Relaxed surfaces of In2Ti5N3 (R-3m)

Miller indices refer to the conventional cell with roughly a = 3.1 Å, c = 49.3 Å. A slab's termination, or an adsorbate's site, needn't be the most stable one. Unless it was free, the lattice is the bulk crystal's, which may come from another functional.

A (01-12) slab (6 In, 9 N and 15 Ti atoms), relaxed in RPBE with the first 20 atoms held:
30
Lattice="3.1037 0 0 0 16.6972 0 0 0 24.3717" pbc="T T F"
In 0 4.688 5.988
Ti 1.552 2.101 6.948
N 0 0.896 7.468
Ti 1.552 7.02 7.46
N 0 8.147 8.209
Ti 1.552 16.412 8.416
In 1.552 4.417 8.762
N 0 14.982 9.012
Ti 1.552 9.078 9.275
Ti 0 1.905 9.401
Ti 1.552 13.927 9.798
Ti 0 6.753 9.925
N 1.552 0.767 10.18
In 0 11.406 10.427
N 1.552 7.772 10.936
Ti 0 16.12 10.936
In 0 4.138 11.445
N 1.552 14.776 11.692
Ti 0 8.79 11.947
Ti 1.552 1.617 12.074
Ti 0 13.603 12.477
Ti 1.552 6.546 12.596
N 0 0.557 12.858
In 1.552 11.12 13.111
Ti 1.552 15.822 13.448
N 0 7.444 13.683
Ti 1.552 8.557 14.439
N 0 14.643 14.399
Ti 1.552 13.44 14.924
In 0 10.878 15.899

A (01-12) slab with N added as an adsorbate (12 In, 19 N and 30 Ti atoms), relaxed in RPBE with the first 40 atoms held:
61
Lattice="6.2074 0 0 0 16.6972 0 0 0 24.3717" pbc="T T F"
In 0 4.688 5.988
In 3.104 4.688 5.988
Ti 1.552 2.101 6.948
Ti 4.656 2.101 6.948
N 0 0.896 7.468
N 3.104 0.896 7.468
Ti 1.552 7.02 7.46
Ti 4.656 7.02 7.46
N 0 8.147 8.209
N 3.104 8.147 8.209
Ti 1.552 16.412 8.416
Ti 4.656 16.412 8.416
In 1.552 4.417 8.762
In 4.656 4.417 8.762
N 0 14.982 9.012
N 3.104 14.982 9.012
Ti 1.552 9.078 9.275
Ti 4.656 9.078 9.275
Ti 0 1.905 9.401
Ti 3.104 1.905 9.401
Ti 1.552 13.927 9.798
Ti 4.656 13.927 9.798
Ti 0 6.753 9.925
Ti 3.104 6.753 9.925
N 1.552 0.767 10.18
N 4.656 0.767 10.18
In 0 11.406 10.427
In 3.104 11.406 10.427
N 1.552 7.772 10.936
N 4.656 7.772 10.936
Ti 0 16.12 10.936
Ti 3.104 16.12 10.936
In 0 4.138 11.445
In 3.104 4.138 11.445
N 1.552 14.776 11.692
N 4.656 14.776 11.692
Ti 0 8.79 11.947
Ti 3.104 8.79 11.947
Ti 1.552 1.617 12.074
Ti 4.656 1.617 12.074
Ti 0 13.594 12.483
Ti 3.104 13.581 12.484
Ti 1.573 6.542 12.574
Ti 4.634 6.542 12.574
N 0 0.558 12.856
N 3.104 0.558 12.856
In 1.536 11.098 13.142
In 4.671 11.098 13.142
Ti 1.551 15.831 13.437
Ti 4.656 15.831 13.437
N 0 7.394 13.568
N 3.104 7.445 13.66
N 0 14.657 14.389
N 3.104 14.667 14.393
Ti 1.408 8.535 14.58
Ti 4.8 8.535 14.58
Ti 1.565 13.476 14.919
Ti 4.642 13.476 14.919
N 0 8.945 15.809
In 3.104 10.945 15.863
In 0 11.168 16.101

A (01-12) slab with N added as an adsorbate (12 In, 19 N and 30 Ti atoms), relaxed in RPBE with the first 40 atoms held:
61
Lattice="6.2074 0 0 0 16.6972 0 0 0 24.3717" pbc="T T F"
In 0 4.688 5.988
In 3.104 4.688 5.988
Ti 1.552 2.101 6.948
Ti 4.656 2.101 6.948
N 0 0.896 7.468
N 3.104 0.896 7.468
Ti 1.552 7.02 7.46
Ti 4.656 7.02 7.46
N 0 8.147 8.209
N 3.104 8.147 8.209
Ti 1.552 16.412 8.416
Ti 4.656 16.412 8.416
In 1.552 4.417 8.762
In 4.656 4.417 8.762
N 0 14.982 9.012
N 3.104 14.982 9.012
Ti 1.552 9.078 9.275
Ti 4.656 9.078 9.275
Ti 0 1.905 9.401
Ti 3.104 1.905 9.401
Ti 1.552 13.927 9.798
Ti 4.656 13.927 9.798
Ti 0 6.753 9.925
Ti 3.104 6.753 9.925
N 1.552 0.767 10.18
N 4.656 0.767 10.18
In 0 11.406 10.427
In 3.104 11.406 10.427
N 1.552 7.772 10.936
N 4.656 7.772 10.936
Ti 0 16.12 10.936
Ti 3.104 16.12 10.936
In 0 4.138 11.445
In 3.104 4.138 11.445
N 1.552 14.776 11.692
N 4.656 14.776 11.692
Ti 0 8.79 11.947
Ti 3.104 8.79 11.947
Ti 1.552 1.617 12.074
Ti 4.656 1.617 12.074
Ti 0 13.614 12.453
Ti 3.104 13.622 12.482
Ti 1.55 6.516 12.575
Ti 4.658 6.516 12.575
N 0 0.565 12.844
N 3.104 0.555 12.859
In 1.538 11.132 13.141
In 4.669 11.132 13.141
Ti 1.567 15.813 13.444
Ti 4.64 15.813 13.444
N 0 7.406 13.657
N 3.104 7.4 13.657
N 0 14.69 14.291
Ti 1.567 8.507 14.407
Ti 4.64 8.507 14.407
N 3.104 14.623 14.383
Ti 1.407 13.422 15.064
Ti 4.8 13.422 15.064
In 3.104 10.818 15.846
In 0 10.535 16.023
N 0 12.756 16.193

A (01-12) slab (12 In, 18 N and 30 Ti atoms), relaxed in RPBE with the first 40 atoms held:
60
Lattice="6.2074 0 0 0 16.6972 0 0 0 24.3717" pbc="T T F"
In 0 4.688 5.988
In 3.104 4.688 5.988
Ti 1.552 2.101 6.948
Ti 4.656 2.101 6.948
N 0 0.896 7.468
N 3.104 0.896 7.468
Ti 1.552 7.02 7.46
Ti 4.656 7.02 7.46
N 0 8.147 8.209
N 3.104 8.147 8.209
Ti 1.552 16.412 8.416
Ti 4.656 16.412 8.416
In 1.552 4.417 8.762
In 4.656 4.417 8.762
N 0 14.982 9.012
N 3.104 14.982 9.012
Ti 1.552 9.078 9.275
Ti 4.656 9.078 9.275
Ti 0 1.905 9.401
Ti 3.104 1.905 9.401
Ti 1.552 13.927 9.798
Ti 4.656 13.927 9.798
Ti 0 6.753 9.925
Ti 3.104 6.753 9.925
N 1.552 0.767 10.18
N 4.656 0.767 10.18
In 0 11.406 10.427
In 3.104 11.406 10.427
N 1.552 7.772 10.936
N 4.656 7.772 10.936
Ti 0 16.12 10.936
Ti 3.104 16.12 10.936
In 0 4.138 11.445
In 3.104 4.138 11.445
N 1.552 14.776 11.692
N 4.656 14.776 11.692
Ti 0 8.79 11.947
Ti 3.104 8.79 11.947
Ti 1.552 1.617 12.074
Ti 4.656 1.617 12.074
Ti 0 13.604 12.478
Ti 3.104 13.603 12.478
Ti 1.552 6.546 12.597
Ti 4.655 6.546 12.597
N 0 0.557 12.859
N 3.104 0.557 12.859
In 1.552 11.12 13.114
In 4.656 11.12 13.114
Ti 1.552 15.823 13.448
Ti 4.655 15.823 13.448
N 0 7.446 13.684
N 3.104 7.446 13.684
Ti 1.552 8.557 14.437
Ti 4.655 8.557 14.437
N 0 14.643 14.399
N 3.104 14.644 14.399
Ti 1.552 13.444 14.926
Ti 4.656 13.444 14.926
In 0 10.878 15.896
In 3.104 10.877 15.896
